Relaxed structures from a DFT study of interstitial H at the threading screw (c-type) dislocation in GaN (P63mc)

They can include metastable forms and reference structures, such as a clean host or a free molecule. Learned potentials proposed many of the starting structures, and made any amorphous part.

The defect in the dipole's cell (Ga336HN336, charge +1), relaxed in r2SCAN:
673
Lattice="17.5781 -19.2567 2.5678 20.6375 19.2567 -2.5087 0 0 10.3674" pbc="T T T"
N 15.379 13.299 -1.395
N 16.967 10.534 -1.342
N 23.313 10.563 -1.303
N 24.893 13.33 -1.292
N 20.139 10.553 -1.244
N 18.542 13.315 -1.188
N 21.718 13.325 -1.16
N 23.288 16.094 -0.989
Ga 13.751 8.692 -0.922
Ga 26.522 8.732 -0.886
N 20.11 16.086 -0.942
Ga 15.347 11.446 -0.804
Ga 15.346 5.946 -0.663
Ga 24.924 5.989 -0.675
Ga 16.943 8.699 -0.687
Ga 23.33 8.729 -0.667
Ga 24.925 11.479 -0.732
Ga 20.136 8.717 -0.599
Ga 18.536 11.458 -0.62
Ga 21.731 11.471 -0.597
Ga 16.933 14.205 -0.571
Ga 18.543 5.962 -0.512
Ga 21.734 5.979 -0.513
Ga 20.126 14.212 -0.457
Ga 23.32 14.223 -0.508
N 4.249 3.24 -0.25
Ga 16.955 3.212 -0.331
Ga 20.145 3.225 -0.28
Ga 23.327 3.246 -0.345
Ga 18.516 16.955 -0.231
Ga 21.703 16.965 -0.22
Ga 12.197 0.461 0.017
Ga 15.385 0.467 -0.012
Ga 18.568 0.471 0.001
Ga 21.737 0.484 0.011
Ga 24.878 0.519 -0.012
N 32.845 3.257 0.025
N 7.495 3.228 0.056
N 9.262 0.387 0.232
Ga 2.636 2.288 0.235
H 30.703 0.027 0.262
Ga 23.38 -2.265 0.378
Ga 5.829 2.285 0.352
Ga 34.477 2.28 0.413
N 28.249 -3.178 0.466
Ga 13.825 -2.282 0.479
N 9.053 5.947 0.497
N 31.236 5.976 0.49
Ga 26.56 -2.244 0.608
N 29.591 3.236 0.669
N 10.621 8.699 0.689
N 29.657 8.736 0.74
Ga 24.976 -5.023 0.777
N 8.945 -3.144 0.774
Ga 31.303 2.401 0.751
N 10.74 3.211 0.803
N 7.428 -5.923 0.919
Ga 12.243 -5.019 0.907
Ga 10.633 -2.242 0.935
Ga 9.052 2.383 0.869
Ga 7.395 5.029 0.869
Ga 32.895 5.062 0.87
N 28.063 5.975 0.937
N 12.223 5.941 0.966
N 13.794 8.693 1.033
Ga 10.65 -7.765 1.142
Ga 26.565 -7.795 1.074
N 31.37 -3.167 1.143
Ga 8.986 7.773 1.144
N 26.485 8.735 1.07
N 15.391 11.439 1.149
Ga 28.146 -5.018 1.178
N 24.898 11.499 1.223
N 5.81 -3.163 1.315
N 26.51 3.172 1.343
Ga 29.71 5.056 1.332
N 15.374 5.918 1.294
N 24.908 5.955 1.28
N 16.966 8.686 1.267
N 23.315 8.722 1.287
N 18.552 11.466 1.334
Ga 29.738 -7.802 1.438
Ga 9.062 -4.981 1.362
N 13.802 3.135 1.433
Ga 10.584 5.02 1.386
N 18.555 5.932 1.443
N 21.734 5.948 1.441
N 20.14 8.707 1.354
N 21.725 11.481 1.356
N 16.973 14.228 1.384
N 23.305 14.254 1.446
Ga 7.477 -7.766 1.499
N 34.511 -3.168 1.525
Ga 29.728 -2.226 1.534
Ga 12.165 7.781 1.531
N 20.134 14.238 1.496
N 16.975 3.164 1.626
N 23.34 3.183 1.612
Ga 28.114 7.816 1.55
Ga 13.758 10.528 1.64
Ga 31.325 -5.048 1.674
N 7.161 -0.37 1.661
N 28.292 0.373 1.683
N 20.158 3.179 1.675
Ga 26.522 10.572 1.717
N 18.541 16.994 1.723
N 21.708 17.003 1.734
Ga 5.875 -5.029 1.784
N 4.162 -0.39 1.807
Ga 26.531 5.061 1.82
Ga 15.349 7.778 1.834
Ga 24.931 7.814 1.849
Ga 15.37 13.249 1.837
Ga 7.395 -2.252 1.887
N 1.02 -0.409 1.859
N 32.885 -0.377 1.898
N 36.065 -0.409 1.935
N 15.415 0.394 1.944
Ga 28.144 2.312 1.86
Ga 13.753 5.024 1.863
Ga 16.952 10.523 1.889
Ga 23.333 10.561 1.926
Ga 24.927 13.321 1.936
N 29.601 -0.266 1.978
N 12.251 0.288 1.972
N 18.591 0.418 1.957
N 21.779 0.426 1.968
N 24.984 0.414 1.951
Ga 12.231 2.218 2.049
Ga 18.546 7.789 1.994
Ga 21.739 7.806 1.999
Ga 20.14 10.547 1.986
Ga 18.542 13.286 2.041
Ga 16.952 5.039 2.093
Ga 23.339 5.062 2.083
Ga 21.733 13.303 2.069
Ga 4.248 -2.279 2.188
Ga 32.904 -2.3 2.166
N 2.619 2.351 2.191
Ga 20.147 5.051 2.159
Ga 23.32 16.058 2.238
N 15.405 -16.022 2.32
N 18.612 -16.021 2.256
N 17.018 -2.336 2.274
N 20.211 -2.325 2.257
N 23.416 -2.323 2.336
Ga 8.805 0.343 2.307
Ga 15.382 2.287 2.313
Ga 24.944 2.317 2.281
N 5.805 2.38 2.302
Ga 20.127 16.041 2.286
N 13.837 -2.361 2.43
Ga 18.565 2.3 2.393
Ga 21.753 2.31 2.393
N 34.447 2.342 2.372
N 17.006 -13.285 2.508
N 20.214 -13.284 2.511
N 18.615 -5.069 2.481
N 21.813 -5.063 2.528
N 18.611 -10.546 2.606
N 17.013 -7.809 2.628
N 20.214 -7.806 2.613
N 15.42 -5.078 2.582
N 26.65 -2.344 2.585
Ga 2.602 0.462 2.593
Ga 5.717 0.474 2.584
N 13.805 -13.273 2.662
N 23.426 -13.291 2.689
N 15.409 -10.545 2.686
N 21.817 -10.547 2.681
N 23.415 -7.802 2.75
N 25.01 -5.052 2.732
Ga 13.845 -0.459 2.749
Ga 17.005 -0.453 2.696
Ga 20.182 -0.445 2.698
Ga 23.368 -0.433 2.725
Ga 26.57 -0.436 2.744
Ga 34.496 0.442 2.721
Ga 37.66 0.453 2.678
Ga 31.415 0.572 2.741
N 31.252 2.445 2.698
Ga 17.024 -16.971 2.812
N 13.814 -7.812 2.795
N 8.966 2.27 2.825
N 7.423 5.059 2.823
N 32.857 5.091 2.825
N 25.017 -10.555 2.911
N 12.203 -10.531 2.915
N 12.232 -5.089 2.859
N 10.678 -2.421 2.895
N 26.602 -7.806 3.029
Ga 18.615 -3.2 2.974
Ga 21.8 -3.191 3.009
Ga 4.205 3.212 2.977
Ga 15.428 -14.217 3.136
Ga 18.612 -14.219 3.064
Ga 21.795 -14.221 3.147
N 10.609 -7.768 3.099
N 28.2 -5.072 3.134
Ga 15.443 -3.208 3.064
Ga 10.717 -0.535 3.104
N 9.032 7.763 3.102
Ga 17.02 -11.465 3.24
Ga 20.204 -11.465 3.239
Ga 17.028 -5.958 3.201
Ga 20.207 -5.952 3.178
Ga 24.995 -3.173 3.18
Ga 15.433 -8.712 3.342
Ga 18.615 -8.71 3.255
Ga 21.797 -8.709 3.319
Ga 23.387 -5.946 3.304
N 9.008 -4.989 3.323
Ga 7.379 3.178 3.269
Ga 32.904 3.225 3.27
N 10.629 4.969 3.347
N 29.638 5.043 3.291
Ga 13.836 -11.452 3.394
Ga 23.384 -11.471 3.399
N 29.786 -7.805 3.395
Ga 13.853 -5.969 3.382
Ga 12.301 -3.238 3.362
Ga 24.972 -8.719 3.532
N 7.432 -7.751 3.456
N 29.918 -2.482 3.478
N 12.206 7.749 3.489
N 28.069 7.801 3.507
Ga 12.241 -8.695 3.572
Ga 26.551 -5.963 3.595
N 31.415 -5.092 3.622
N 13.793 10.524 3.596
Ga 10.654 -11.45 3.689
Ga 10.655 -5.928 3.726
N 5.842 -4.979 3.742
Ga 28.18 -3.249 3.692
Ga 8.98 5.921 3.722
Ga 31.296 5.96 3.716
N 26.487 10.568 3.672
N 7.426 -2.171 3.846
N 27.971 2.264 3.808
N 13.799 4.984 3.82
N 26.467 5.045 3.775
N 15.38 7.761 3.79
N 24.898 7.804 3.803
N 16.968 10.533 3.842
N 15.38 13.295 3.789
Ga 9.063 -8.686 3.904
Ga 28.15 -8.722 3.862
Ga 29.639 3.232 3.917
N 18.556 7.779 3.947
Ga 10.573 8.69 3.917
N 20.138 10.554 3.94
N 23.312 10.564 3.88
N 24.893 13.331 3.892
Ga 29.75 -5.981 4.023
Ga 9.078 -3.162 3.979
N 12.243 2.176 3.994
Ga 10.566 3.135 3.995
N 16.97 5.011 4.047
N 23.309 5.04 4.036
N 21.727 7.796 3.952
Ga 29.703 8.729 3.968
N 18.542 13.316 3.996
N 21.718 13.326 4.024
Ga 7.477 -5.926 4.146
N 32.983 -2.263 4.111
N 4.25 -2.232 4.144
Ga 29.726 -0.691 4.087
N 20.143 5.027 4.112
N 24.879 2.284 4.233
Ga 12.155 5.926 4.193
Ga 28.106 5.984 4.168
N 20.108 16.087 4.243
N 23.287 16.095 4.195
N 15.386 2.246 4.266
N 18.562 2.265 4.347
N 21.731 2.276 4.346
Ga 13.751 8.691 4.261
Ga 26.52 8.735 4.299
Ga 31.396 -3.317 4.379
Ga 15.347 11.444 4.38
Ga 5.894 -3.174 4.54
N 2.64 0.501 4.545
N 5.845 0.535 4.516
Ga 15.346 5.946 4.521
Ga 24.921 5.991 4.509
Ga 16.943 8.699 4.497
Ga 23.329 8.73 4.517
Ga 24.924 11.48 4.452
N 37.666 0.491 4.632
Ga 26.503 3.262 4.572
Ga 20.136 8.718 4.584
Ga 18.535 11.459 4.564
Ga 21.73 11.471 4.587
Ga 16.932 14.206 4.612
N 13.777 -0.508 4.705
N 16.978 -0.49 4.65
N 20.159 -0.482 4.652
N 23.313 -0.479 4.677
N 26.396 -0.48 4.702
N 31.301 0.404 4.677
N 34.482 0.476 4.676
Ga 13.744 3.197 4.655
Ga 18.542 5.962 4.672
Ga 21.733 5.98 4.67
Ga 20.125 14.213 4.727
Ga 23.32 14.223 4.675
N 17.007 -16.917 4.769
Ga 34.521 -3.232 4.753
Ga 23.323 3.246 4.838
N 18.601 -3.226 4.929
Ga 7.505 -0.403 4.9
Ga 28.001 0.518 4.887
N 4.247 3.239 4.934
Ga 16.954 3.212 4.853
Ga 20.143 3.226 4.903
N 18.605 -14.174 5.018
N 15.393 -3.23 5.02
N 21.805 -3.223 4.965
Ga 4.256 -0.449 5.04
Ga 18.514 16.956 4.954
Ga 21.702 16.965 4.964
N 15.407 -14.178 5.091
N 21.802 -14.168 5.1
N 20.213 -5.964 5.132
N 25.015 -3.22 5.141
Ga 1.056 -0.462 5.088
Ga 32.885 -0.511 5.115
N 10.463 -0.406 5.085
N 17.007 -11.44 5.194
N 20.209 -11.438 5.192
N 18.61 -8.702 5.208
N 17.006 -5.965 5.155
Ga 36.087 -0.478 5.163
Ga 12.197 0.461 5.2
Ga 15.384 0.467 5.172
Ga 18.566 0.471 5.185
Ga 21.734 0.484 5.193
Ga 24.872 0.517 5.167
N 7.495 3.227 5.24
N 32.817 3.213 5.224
N 13.808 -11.435 5.349
N 15.406 -8.7 5.296
N 21.815 -8.705 5.273
N 13.796 -5.96 5.339
N 23.418 -5.966 5.261
N 12.166 -3.204 5.325
N 23.41 -11.452 5.353
N 9.262 0.387 5.416
Ga 2.634 2.288 5.419
Ga 15.429 -16.054 5.546
Ga 18.607 -16.048 5.485
N 12.199 -8.696 5.529
N 25.013 -8.724 5.488
Ga 17.007 -2.283 5.503
Ga 20.193 -2.278 5.484
Ga 5.828 2.285 5.536
N 10.61 -11.456 5.646
N 26.611 -5.971 5.553
N 28.228 -3.199 5.649
Ga 23.377 -2.265 5.56
Ga 34.47 2.264 5.592
Ga 17.018 -13.298 5.737
Ga 20.197 -13.295 5.74
N 10.589 -5.931 5.685
Ga 18.61 -5.034 5.711
Ga 13.824 -2.282 5.662
N 9.053 5.945 5.681
N 31.235 5.968 5.672
Ga 18.61 -10.542 5.836
N 28.198 -8.733 5.819
Ga 20.205 -7.787 5.843
Ga 15.426 -5.035 5.812
Ga 21.795 -5.031 5.757
Ga 26.551 -2.244 5.789
Ga 13.845 -13.286 5.895
Ga 23.378 -13.305 5.915
Ga 15.429 -10.539 5.918
Ga 21.794 -10.544 5.91
N 9.02 -8.695 5.86
Ga 17.02 -7.787 5.86
Ga 31.274 2.234 5.872
N 29.605 3.203 5.861
N 10.621 8.697 5.873
N 29.658 8.732 5.925
Ga 13.834 -7.785 6.026
Ga 23.388 -7.791 5.979
N 29.793 -5.962 5.981
Ga 24.973 -5.026 5.959
N 8.945 -3.143 5.958
N 10.74 3.21 5.986
Ga 24.977 -10.562 6.139
Ga 12.242 -10.535 6.143
N 7.428 -5.922 6.103
Ga 12.243 -5.019 6.09
Ga 10.632 -2.242 6.119
Ga 9.051 2.382 6.053
Ga 7.394 5.028 6.053
Ga 32.878 5.029 6.051
N 12.223 5.94 6.15
N 28.071 5.963 6.123
N 13.795 8.692 6.217
Ga 10.65 -7.764 6.327
Ga 26.562 -7.801 6.256
N 31.389 -3.182 6.311
Ga 8.985 7.772 6.328
N 26.488 8.732 6.254
N 15.391 11.439 6.333
Ga 28.137 -5.039 6.353
N 24.899 11.497 6.407
Ga 9.062 -4.981 6.546
N 5.81 -3.162 6.499
N 26.506 3.17 6.531
Ga 29.72 5.031 6.511
N 15.374 5.918 6.477
N 24.909 5.954 6.464
N 16.966 8.686 6.451
N 20.139 8.708 6.538
N 23.316 8.721 6.471
N 18.551 11.468 6.518
N 21.724 11.482 6.54
Ga 29.739 -7.804 6.621
Ga 29.712 -2.297 6.64
N 13.802 3.135 6.617
Ga 10.584 5.019 6.569
N 18.554 5.933 6.626
N 21.733 5.949 6.625
N 16.97 14.232 6.567
N 23.305 14.254 6.63
Ga 7.477 -7.765 6.683
N 34.509 -3.165 6.713
Ga 12.165 7.779 6.715
Ga 28.117 7.808 6.733
N 20.133 14.24 6.68
N 7.16 -0.37 6.845
N 16.974 3.164 6.81
N 23.336 3.185 6.795
Ga 13.759 10.526 6.825
Ga 31.328 -5.052 6.86
N 28.218 0.355 6.868
N 20.156 3.179 6.859
Ga 26.523 10.569 6.9
N 18.536 16.998 6.908
N 21.707 17.003 6.918
Ga 5.874 -5.028 6.968
N 1.017 -0.408 7.043
N 4.16 -0.39 6.99
Ga 28.139 2.297 7.024
Ga 13.753 5.024 7.047
Ga 26.533 5.059 7.003
Ga 15.349 7.777 7.018
Ga 24.932 7.813 7.032
Ga 15.37 13.249 7.021
Ga 7.395 -2.251 7.071
N 32.836 -0.369 7.108
N 36.055 -0.41 7.121
N 15.414 0.394 7.128
N 18.588 0.418 7.141
N 24.961 0.417 7.132
Ga 16.952 10.523 7.073
Ga 23.334 10.562 7.11
Ga 24.927 13.32 7.12
N 29.498 -0.337 7.166
N 12.25 0.288 7.156
N 21.771 0.427 7.151
Ga 12.23 2.217 7.233
Ga 18.546 7.789 7.178
Ga 21.739 7.806 7.183
Ga 20.14 10.548 7.17
Ga 18.541 13.288 7.225
Ga 32.896 -2.298 7.345
Ga 16.951 5.039 7.277
Ga 20.146 5.052 7.343
Ga 23.338 5.063 7.267
Ga 21.732 13.303 7.253
N 18.609 -16.023 7.44
Ga 4.247 -2.279 7.372
N 20.208 -2.326 7.441
N 2.618 2.351 7.374
Ga 23.32 16.058 7.422
N 15.398 -16.029 7.503
N 17.017 -2.336 7.458
N 23.409 -2.323 7.52
Ga 8.804 0.343 7.491
Ga 15.381 2.287 7.496
Ga 24.937 2.319 7.464
N 34.447 2.343 7.55
N 5.804 2.38 7.485
Ga 20.124 16.042 7.47
N 13.836 -2.361 7.614
Ga 18.564 2.3 7.577
Ga 21.75 2.311 7.576
N 17.002 -13.288 7.692
N 20.212 -13.285 7.695
N 18.614 -5.07 7.665
N 21.811 -5.064 7.712
N 18.609 -10.548 7.79
N 17.011 -7.811 7.813
N 20.213 -7.807 7.797
N 15.419 -5.079 7.765
N 26.637 -2.344 7.771
Ga 2.6 0.462 7.776
Ga 5.716 0.474 7.768
N 13.794 -13.288 7.85
N 23.425 -13.293 7.872
N 15.405 -10.55 7.871
N 21.815 -10.548 7.865
N 23.413 -7.805 7.934
N 25.006 -5.056 7.915
Ga 13.845 -0.459 7.933
Ga 17.004 -0.453 7.88
Ga 20.177 -0.445 7.882
Ga 23.355 -0.433 7.91
Ga 26.529 -0.43 7.924
Ga 34.477 0.446 7.886
Ga 31.292 0.487 7.933
Ga 37.655 0.454 7.86
N 31.241 2.358 7.875
Ga 17.02 -16.973 7.996
N 13.813 -7.814 7.979
N 12.231 -5.09 8.043
N 8.966 2.27 8.009
N 7.423 5.059 8.006
N 32.846 5.071 8.005
N 25.015 -10.56 8.094
N 12.201 -10.535 8.099
N 10.678 -2.422 8.079
Ga 18.61 -14.22 8.247
N 26.596 -7.818 8.211
Ga 15.443 -3.209 8.248
Ga 18.613 -3.201 8.158
Ga 21.796 -3.193 8.193
Ga 4.204 3.212 8.16
Ga 15.423 -14.223 8.32
Ga 21.794 -14.222 8.33
N 10.609 -7.769 8.284
N 28.185 -5.113 8.31
Ga 10.716 -0.535 8.288
N 9.032 7.764 8.286
Ga 17.018 -11.468 8.424
Ga 20.202 -11.466 8.423
Ga 18.613 -8.712 8.439
Ga 17.027 -5.959 8.385
Ga 20.205 -5.953 8.362
Ga 24.984 -3.177 8.364
Ga 32.882 3.195 8.426
Ga 15.431 -8.716 8.526
Ga 21.795 -8.71 8.503
Ga 23.383 -5.949 8.488
N 9.008 -4.99 8.506
Ga 12.301 -3.239 8.546
Ga 7.379 3.178 8.453
N 10.629 4.969 8.531
N 29.643 5.029 8.471
Ga 13.831 -11.463 8.578
Ga 23.382 -11.474 8.583
N 7.433 -7.753 8.64
N 29.787 -7.81 8.578
Ga 13.853 -5.971 8.566
N 29.889 -2.582 8.584
Ga 24.967 -8.726 8.716
N 12.206 7.749 8.672
N 28.072 7.796 8.69
Ga 12.24 -8.699 8.756
Ga 26.536 -5.983 8.783
N 31.414 -5.089 8.812
N 13.792 10.525 8.78
Ga 10.654 -11.459 8.873
Ga 10.654 -5.93 8.91
N 5.842 -4.979 8.926
Ga 28.137 -3.313 8.874
Ga 8.98 5.921 8.905
Ga 31.296 5.954 8.898
N 26.488 10.566 8.856
Ga 28.149 -8.726 9.046
N 7.426 -2.171 9.03
N 27.984 2.251 8.989
N 13.799 4.984 9.004
N 26.471 5.039 8.958
N 15.38 7.761 8.974
N 24.899 7.802 8.987
Ga 9.064 -8.689 9.087
Ga 29.433 -0.863 9.067
Ga 29.649 3.216 9.087
N 18.556 7.779 9.13
N 21.728 7.795 9.136
Ga 10.573 8.691 9.1
Ga 29.751 -5.989 9.209
Ga 9.078 -3.163 9.162
N 12.244 2.176 9.178
Ga 10.566 3.135 9.179
N 16.971 5.011 9.231
N 23.311 5.039 9.22
Ga 29.704 8.726 9.151
Ga 7.477 -5.927 9.33
N 4.25 -2.232 9.328
N 32.964 -2.25 9.303
N 20.144 5.027 9.296
Ga 28.11 5.978 9.349
N 24.884 2.284 9.416
Ga 12.155 5.927 9.377
N 15.386 2.246 9.45
N 18.563 2.265 9.531
N 21.734 2.276 9.53
Ga 31.377 -3.315 9.58
Ga 5.894 -3.174 9.723
N 2.642 0.502 9.729
N 5.846 0.535 9.7
N 16.98 -0.49 9.834
N 20.162 -0.482 9.836
N 34.502 0.501 9.841
N 37.672 0.495 9.814
Ga 13.745 3.197 9.839
Ga 26.51 3.258 9.754
Ga 34.515 -3.231 9.936
N 13.777 -0.508 9.889
N 23.321 -0.478 9.863
N 26.417 -0.465 9.888
N 17.005 -16.917 9.952
N 31.339 0.512 9.981
N 18.602 -3.226 10.113
N 21.808 -3.222 10.149
Ga 7.505 -0.403 10.084
Ga 28.007 0.561 10.105
N 18.604 -14.174 10.201
N 15.394 -3.231 10.204
Ga 4.258 -0.449 10.224
N 15.405 -14.18 10.275
N 21.801 -14.167 10.284
N 17.006 -5.966 10.339
N 20.213 -5.963 10.316
N 25.02 -3.217 10.325
Ga 1.059 -0.461 10.272
Ga 32.956 -0.501 10.306
Ga 36.096 -0.472 10.344
N 10.464 -0.406 10.268
N 17.006 -11.441 10.377
N 20.209 -11.438 10.376
N 18.61 -8.702 10.392
N 23.42 -5.964 10.445
N 23.411 -11.451 10.537
N 13.804 -11.442 10.532
N 15.405 -8.703 10.48
N 21.815 -8.705 10.457
N 13.796 -5.961 10.523
N 12.166 -3.204 10.509
Ga 15.425 -16.056 10.73
Ga 18.606 -16.049 10.668
N 12.199 -8.699 10.713
N 25.015 -8.722 10.673
N 26.617 -5.963 10.741
Ga 17.007 -2.283 10.687
Ga 20.194 -2.279 10.669
N 10.61 -11.461 10.83
Ga 17.016 -13.298 10.921
Ga 20.197 -13.295 10.924
N 10.59 -5.932 10.869
Ga 18.611 -5.034 10.895
Ga 21.796 -5.03 10.941
Ga 18.61 -10.542 11.02
N 9.02 -8.697 11.043
N 28.198 -8.732 11.003
Ga 17.02 -7.788 11.043
Ga 20.205 -7.787 11.027
Ga 15.426 -5.036 10.996
Ga 13.836 -13.297 11.072
Ga 23.378 -13.304 11.099
Ga 15.427 -10.542 11.1
Ga 21.794 -10.544 11.094
Ga 13.834 -7.786 11.21
Ga 23.389 -7.79 11.163
N 29.791 -5.96 11.164
Ga 24.978 -10.56 11.323
Ga 12.241 -10.538 11.326
